Relaxed structures: P-3m1 Sc2C(01-11) on Fm-3m LiCl(100)

5 cells of Sc2C(01-11) on 8 of LiCl(100), with [10-1-1] along [01-3]; the film is strained by +1.5% and −3.2% in the plane and +0.3% along its normal. The learned potential PET-MAD placed the film on the substrate, for up to three pairs of terminations. DFT then relaxed up to 6 Å on each side of the interface, with the rest of the substrate held and the rest of the film rigid, and the same atoms of each slab alone.

The interface (25 C, 64 Cl, 64 Li and 50 Sc atoms), relaxed in r2SCAN+rVV10:
203
Lattice="3.5939 7.1879 0 -10.7818 7.1879 0 0 0 44.8" pbc="T T F"
Cl -3.591 3.591 6.8
Cl 0.003 3.591 6.8
Cl -10.779 7.185 6.8
Cl -7.185 7.185 6.8
Cl -3.591 7.185 6.8
Cl 0.003 7.185 6.8
Cl -7.185 10.779 6.8
Cl -3.591 10.779 6.8
Li -1.794 1.8 6.976
Li -5.388 5.394 6.976
Li -1.794 5.394 6.976
Li 1.8 5.394 6.976
Li -8.982 8.988 6.976
Li -5.388 8.988 6.976
Li -1.794 8.988 6.976
Li -5.388 12.582 6.976
Li -3.585 3.6 9.34
Li 0.009 3.6 9.34
Li -10.773 7.194 9.34
Li -7.179 7.194 9.34
Li -3.585 7.194 9.34
Li 0.009 7.194 9.34
Li -7.179 10.788 9.34
Li -3.585 10.788 9.34
Cl -1.797 1.794 9.406
Cl -5.391 5.388 9.406
Cl -1.797 5.388 9.406
Cl 1.797 5.388 9.406
Cl -8.985 8.982 9.406
Cl -5.391 8.982 9.406
Cl -1.797 8.982 9.406
Cl -5.391 12.576 9.406
Cl 0 0 11.925
Li -1.797 1.797 11.925
Cl -3.594 3.594 11.925
Cl 0 3.594 11.925
Li -5.391 5.391 11.925
Li -1.797 5.391 11.925
Li 1.797 5.391 11.925
Cl -7.188 7.188 11.925
Cl -3.594 7.188 11.925
Cl 0 7.188 11.925
Li -8.985 8.985 11.925
Li -5.391 8.985 11.925
Li -1.797 8.985 11.925
Cl -7.188 10.782 11.925
Cl -3.594 10.782 11.925
Li -5.391 12.579 11.925
Li 0 0 14.466
Cl -1.797 1.797 14.466
Li -3.594 3.594 14.466
Li 0 3.594 14.466
Cl -5.391 5.391 14.466
Cl -1.797 5.391 14.466
Cl 1.797 5.391 14.466
Li -7.188 7.188 14.466
Li -3.594 7.188 14.466
Li 0 7.188 14.466
Cl -8.985 8.985 14.466
Cl -5.391 8.985 14.466
Cl -1.797 8.985 14.466
Li -7.188 10.782 14.466
Li -3.594 10.782 14.466
Cl -5.391 12.579 14.466
Cl 0 0 17.007
Li -1.797 1.797 17.007
Cl -3.594 3.594 17.007
Cl 0 3.594 17.007
Li -5.391 5.391 17.007
Li -1.797 5.391 17.007
Li 1.797 5.391 17.007
Cl -7.188 7.188 17.007
Cl -3.594 7.188 17.007
Cl 0 7.188 17.007
Li -8.985 8.985 17.007
Li -5.391 8.985 17.007
Li -1.797 8.985 17.007
Cl -7.188 10.782 17.007
Cl -3.594 10.782 17.007
Li -5.391 12.579 17.007
Li 0 0 19.549
Cl -1.797 1.797 19.549
Li -3.594 3.594 19.549
Li 0 3.594 19.549
Cl -5.391 5.391 19.549
Cl -1.797 5.391 19.549
Cl 1.797 5.391 19.549
Li -7.188 7.188 19.549
Li -3.594 7.188 19.549
Li 0 7.188 19.549
Cl -8.985 8.985 19.549
Cl -5.391 8.985 19.549
Cl -1.797 8.985 19.549
Li -7.188 10.782 19.549
Li -3.594 10.782 19.549
Cl -5.391 12.579 19.549
Li -5.371 5.39 21.904
Li -1.651 1.824 22.014
Cl -3.606 7.193 21.974
Cl -3.609 3.627 22.06
Cl -0.005 3.613 22.071
Li -1.816 5.436 22.076
Li 1.729 5.422 22.07
Cl 0.035 7.254 22.14
Li -5.287 8.958 22.089
Li -1.897 8.985 22.098
Cl -7.225 10.742 22.057
Cl -3.589 10.781 22.105
Cl -7.108 7.067 22.229
Li -9.038 8.924 22.167
Li -5.411 12.504 22.174
Cl -7.181 14.343 22.152
Li -3.658 3.703 24.433
Li -7.671 11.005 24.377
Li 0.287 7.511 24.539
Cl -2.258 5.591 24.59
Cl -1.585 9.159 24.635
Li -6.902 7.08 24.716
Cl -8.498 8.849 24.701
Cl -1.708 2.143 24.881
Cl 1.424 5.396 24.875
Cl -5.587 11.902 24.873
Cl -4.963 8.447 25.003
Li -3.679 10.495 25.521
Li -2.793 7.547 25.612
Li 0.346 1.44 25.736
Li -0.653 4.445 25.661
Cl -5.494 5.201 25.741
Sc -5.971 11.181 27.413
Sc -3.201 5.292 27.546
Sc -1.785 2.374 27.639
Sc -4.71 8.258 27.631
C 0.246 1.609 27.831
C -1.155 4.493 27.779
C -2.673 7.387 27.77
C -3.993 10.327 27.77
Sc 3.241 6.661 27.914
Sc -1.91 9.515 28.043
C -5.461 13.166 27.985
Sc 0.964 3.776 28.112
Sc -6.903 5.295 28.079
Sc -0.501 6.654 28.102
Sc -8.395 8.101 28.091
Sc 0.184 1.598 30.146
Sc -1.278 4.462 30.101
Sc -2.739 7.348 30.077
Sc -4.116 10.269 30.065
Sc -5.536 13.104 30.184
C 0.839 3.73 30.318
C -7.017 5.183 30.337
C -0.629 6.6 30.308
C -8.478 8.076 30.335
C -2.034 9.478 30.288
Sc 0.077 8.745 30.538
Sc -4.917 4.44 30.567
Sc 1.505 5.881 30.575
Sc -6.354 7.33 30.565
Sc -7.799 10.21 30.552
Sc 0.728 3.678 32.58
Sc -7.179 5.115 32.58
Sc -0.71 6.553 32.58
Sc -8.617 7.991 32.58
Sc -2.148 9.428 32.58
C -5.072 4.378 32.866
C 1.397 5.816 32.866
C -6.51 7.253 32.866
C -0.041 8.691 32.866
C -7.947 10.128 32.866
Sc -2.972 3.636 33.159
Sc -4.409 6.511 33.159
Sc 2.06 7.949 33.159
Sc -5.847 9.387 33.159
Sc -7.285 12.262 33.159
Sc -5.216 4.307 35.172
Sc 1.253 5.745 35.172
Sc -6.653 7.183 35.172
Sc -0.184 8.62 35.172
Sc -8.091 10.058 35.172
C -3.106 3.567 35.413
C -4.543 6.442 35.413
C 1.926 7.88 35.413
C -5.981 9.317 35.413
C -7.418 12.193 35.413
Sc -0.978 2.837 35.586
Sc -2.416 5.712 35.586
Sc -10.322 7.149 35.586
Sc -3.853 8.587 35.586
Sc -5.291 11.462 35.586
Sc -3.129 3.551 37.679
Sc -4.566 6.426 37.679
Sc 1.902 7.864 37.679
Sc -6.004 9.302 37.679
Sc -7.442 12.177 37.679
C -1.014 2.811 37.823
C -2.451 5.686 37.823
C -10.358 7.124 37.823
C -3.889 8.561 37.823
C -5.326 11.436 37.823
Sc 0.98 2.011 38.095
Sc -0.458 4.886 38.095
Sc -8.365 6.324 38.095
Sc -1.895 7.761 38.095
Sc -3.333 10.636 38.095

The strained slab of P-3m1 Sc2C(01-11) alone (25 C and 50 Sc atoms), relaxed in r2SCAN+rVV10:
75
Lattice="3.5939 7.1879 0 -10.7818 7.1879 0 0 0 24" pbc="T T F"
Sc -1.751 2.41 6.797
Sc -3.189 5.285 6.801
Sc 3.28 6.723 6.798
Sc -4.626 8.16 6.798
Sc -6.064 11.035 6.799
C 0.255 1.618 7.046
C -1.182 4.493 7.047
C -2.62 7.368 7.047
C -4.058 10.243 7.047
C -5.495 13.119 7.046
Sc 0.944 3.761 7.184
Sc -6.963 5.199 7.183
Sc -0.494 6.636 7.184
Sc -8.4 8.074 7.183
Sc -1.931 9.511 7.184
Sc 0.215 1.597 9.28
Sc -1.223 4.472 9.281
Sc -2.661 7.347 9.281
Sc -4.098 10.223 9.281
Sc -5.535 13.098 9.281
C 0.892 3.734 9.451
C -7.014 5.171 9.451
C -0.546 6.608 9.451
C -8.452 8.047 9.451
C -1.983 9.484 9.451
Sc -4.901 4.434 9.697
Sc 1.568 5.872 9.697
Sc -6.338 7.309 9.697
Sc 0.13 8.747 9.697
Sc -7.776 10.184 9.697
Sc 0.771 3.673 11.717
Sc -7.135 5.111 11.717
Sc -0.666 6.548 11.717
Sc -8.573 7.986 11.717
Sc -2.104 9.424 11.717
C -5.029 4.373 12.003
C 1.441 5.811 12.003
C -6.466 7.249 12.003
C 0.003 8.686 12.003
C -7.904 10.124 12.003
Sc -2.928 3.632 12.296
Sc -4.366 6.507 12.296
Sc 2.103 7.945 12.296
Sc -5.803 9.382 12.296
Sc -7.241 12.257 12.296
Sc -5.172 4.303 14.31
Sc 1.297 5.74 14.31
Sc -6.61 7.178 14.31
Sc -0.141 8.616 14.31
Sc -8.047 10.053 14.31
C -3.062 3.563 14.55
C -4.5 6.438 14.55
C 1.969 7.875 14.55
C -5.937 9.313 14.55
C -7.375 12.188 14.55
Sc -0.934 2.832 14.723
Sc -2.372 5.707 14.723
Sc -10.279 7.145 14.723
Sc -3.81 8.582 14.723
Sc -5.247 11.457 14.723
Sc -3.085 3.547 16.816
Sc -4.523 6.422 16.816
Sc 1.946 7.859 16.816
Sc -5.961 9.297 16.816
Sc -7.398 12.172 16.816
C -0.97 2.807 16.961
C -2.408 5.682 16.961
C -10.314 7.119 16.961
C -3.845 8.557 16.961
C -5.283 11.432 16.961
Sc -0.414 4.882 17.232
Sc -8.321 6.319 17.232
Sc -1.852 7.757 17.232
Sc -9.759 9.194 17.232
Sc -3.29 10.632 17.232
